Relaxed structures from a DFT study of gaseous Si(NH2)(OMe); name: amido(methoxo)silicon

They can include metastable forms and fragments. An ion may have rearranged or come apart. Learned potentials proposed many of the starting structures.

The neutral form of Si(NH2)(OMe) (1 C, 5 H, 1 N, 1 O and 1 Si atoms, singlet), relaxed in ωB97X-D3(BJ):
9
pbc="F F F"
Si 0.081 0.304 1.197
N -1.288 -0.594 1.678
H -1.863 -1.136 1.05
H -1.6 -0.63 2.635
C 0.974 0.434 -1.345
O 0.028 -0.07 -0.42
H 1.495 -0.4 -1.822
H 1.716 1.08 -0.86
H 0.456 1.013 -2.114

The cation of Si(NH2)(OMe) (1 C, 5 H, 1 N, 1 O and 1 Si atoms, charge +1, doublet), relaxed in ωB97X-D3(BJ):
9
pbc="F F F"
Si 0.03 -0.598 0.998
N -1.406 -0.487 1.799
H -2.196 0.042 1.448
H -1.577 -0.942 2.686
C 1.093 0.409 -1.45
O 0.154 0.154 -0.37
H 0.653 -0.001 -2.356
H 2.048 -0.065 -1.232
H 1.202 1.488 -1.524

The anion of Si(NH2)(OMe) (1 C, 5 H, 1 N, 1 O and 1 Si atoms, charge -1, doublet), relaxed in ωB97X-D3(BJ):
9
pbc="F F F"
Si 0.308 0.138 1.291
N -1.257 -0.501 1.944
H -2.06 0.044 1.647
H -1.435 -1.463 1.672
C 0.919 0.369 -1.333
O -0.056 -0.031 -0.421
H 1.853 -0.207 -1.222
H 1.179 1.435 -1.223
H 0.549 0.216 -2.357
